Relaxed point defects in As5In6Te2K (P-4m2)

Each is one defect in a periodic cell, named by the atoms that it adds and removes. Nearby atoms may have rearranged, and its site needn't be the most stable one. Unless it was free, the lattice is the bulk crystal's, which may come from another functional.

As in place of one Te atom (As51In60K10Te19, charge -1), relaxed in r2SCAN:
140
Lattice="-4.3396 13.0189 0 -13.0189 -4.3396 0 4.3396 0 22.8954" pbc="T T T"
As -13.018 0 0.015
As -8.679 0.001 0.014
As -4.339 0 0.016
As 0.001 0.001 0.014
As -13.019 4.339 0.013
As -8.683 4.341 0.017
As -4.342 4.339 0.016
As -13.021 8.681 0.012
As -8.679 8.682 0.019
As -4.335 8.68 0.017
In -10.848 -0.006 1.544
In -6.51 0.001 1.541
In -2.169 0.004 1.541
In -15.184 4.339 1.545
In -10.853 4.345 1.546
In -6.513 4.332 1.542
In -2.17 4.34 1.541
In -15.19 8.687 1.543
In -10.854 8.684 1.541
In -6.506 8.689 1.542
As -6.51 6.511 3.047
As -10.849 -2.169 3.066
As -6.52 -2.168 3.056
As -10.849 2.17 3.053
As -6.522 2.165 3.063
As -2.159 2.172 3.055
As -15.189 6.513 3.054
As -10.864 6.518 3.06
As -2.156 6.506 3.06
As -6.499 10.857 3.062
In -8.679 -2.166 4.608
In -13.005 2.143 4.601
In -8.693 2.141 4.6
In -4.336 2.167 4.564
In -0.002 2.17 4.607
In -13.033 6.541 4.601
In -8.683 6.51 4.566
In -4.338 6.511 4.566
In -8.683 10.852 4.566
In -4.328 10.882 4.598
As -12.954 -0.011 6.129
As -8.74 -0.009 6.133
As -4.341 0.001 6.08
As 0.061 0.012 6.133
As -13.019 4.342 6.076
As -8.682 4.339 6.08
As -4.335 4.339 6.077
As -13.085 8.694 6.13
As -8.686 8.679 6.079
As -4.339 8.684 6.077
In -6.532 0 7.574
In -2.149 0.004 7.57
In -10.855 4.318 7.601
In -6.508 4.339 7.59
In -2.142 4.338 7.572
In -10.879 8.685 7.573
In -6.511 8.683 7.59
In -2.168 8.704 7.598
In -10.852 -4.093 7.804
In -10.848 -0.241 7.804
Te -6.475 -2.168 9.358
Te -10.849 2.165 9.368
Te -6.512 2.173 9.368
Te -2.205 2.171 9.356
Te -10.843 6.516 9.362
Te -6.508 6.512 9.373
Te -2.172 6.51 9.359
Te -6.498 10.853 9.366
Te -2.17 10.859 9.365
As -10.845 -2.166 9.51
K -8.728 -0.058 11.337
K 0.048 0.06 11.335
K 0.048 4.279 11.33
K -13.069 8.738 11.336
K -4.344 -0.001 11.44
K -13.026 4.338 11.417
K -8.698 4.318 11.427
K -4.33 4.342 11.433
K -8.682 8.678 11.432
K -4.324 8.702 11.425
Te -10.85 -2.173 13.526
Te -6.511 -2.175 13.526
Te -10.851 2.152 13.53
Te -6.513 2.156 13.528
Te -2.166 2.159 13.524
Te -10.851 6.511 13.526
Te -6.51 6.506 13.532
Te -2.167 6.496 13.526
Te -6.509 10.855 13.527
Te -2.171 10.855 13.53
In -8.684 -2.17 15.3
In -4.342 -2.168 15.304
In -8.684 2.166 15.306
In -4.337 2.171 15.302
In 0.005 2.174 15.301
In -13.021 6.514 15.304
In -8.685 6.511 15.308
In -4.333 6.511 15.307
In 0.001 6.507 15.306
In -4.339 10.856 15.306
As -8.679 -0.003 16.83
As -4.34 0.002 16.828
As -0.002 0.006 16.83
As -8.682 4.339 16.828
As -4.339 4.34 16.829
As 0.001 4.34 16.831
As -13.019 8.682 16.83
As -8.679 8.682 16.831
As -4.339 8.683 16.827
As -0.001 8.681 16.826
In -10.848 0 18.349
In -6.51 0 18.347
In -2.171 0.001 18.348
In 2.169 0.002 18.348
In -10.852 4.338 18.348
In -6.51 4.341 18.347
In -2.168 4.339 18.349
In -10.85 8.68 18.348
In -6.508 8.68 18.349
In -2.17 8.681 18.348
As -6.51 -2.169 19.87
As -10.85 2.169 19.871
As -6.51 2.171 19.868
As -2.171 2.17 19.872
As 2.17 2.17 19.87
As -10.851 6.508 19.869
As -6.508 6.51 19.871
As -2.169 6.51 19.869
As -6.507 10.85 19.869
As -2.17 10.85 19.869
In -8.68 -2.169 21.392
In -4.339 -2.167 21.391
In -8.679 2.168 21.392
In -4.343 2.172 21.393
In 0 2.169 21.393
In -8.681 6.51 21.392
In -4.338 6.512 21.395
In -0.001 6.51 21.395
In -4.339 10.85 21.393
In -0.001 10.85 21.394
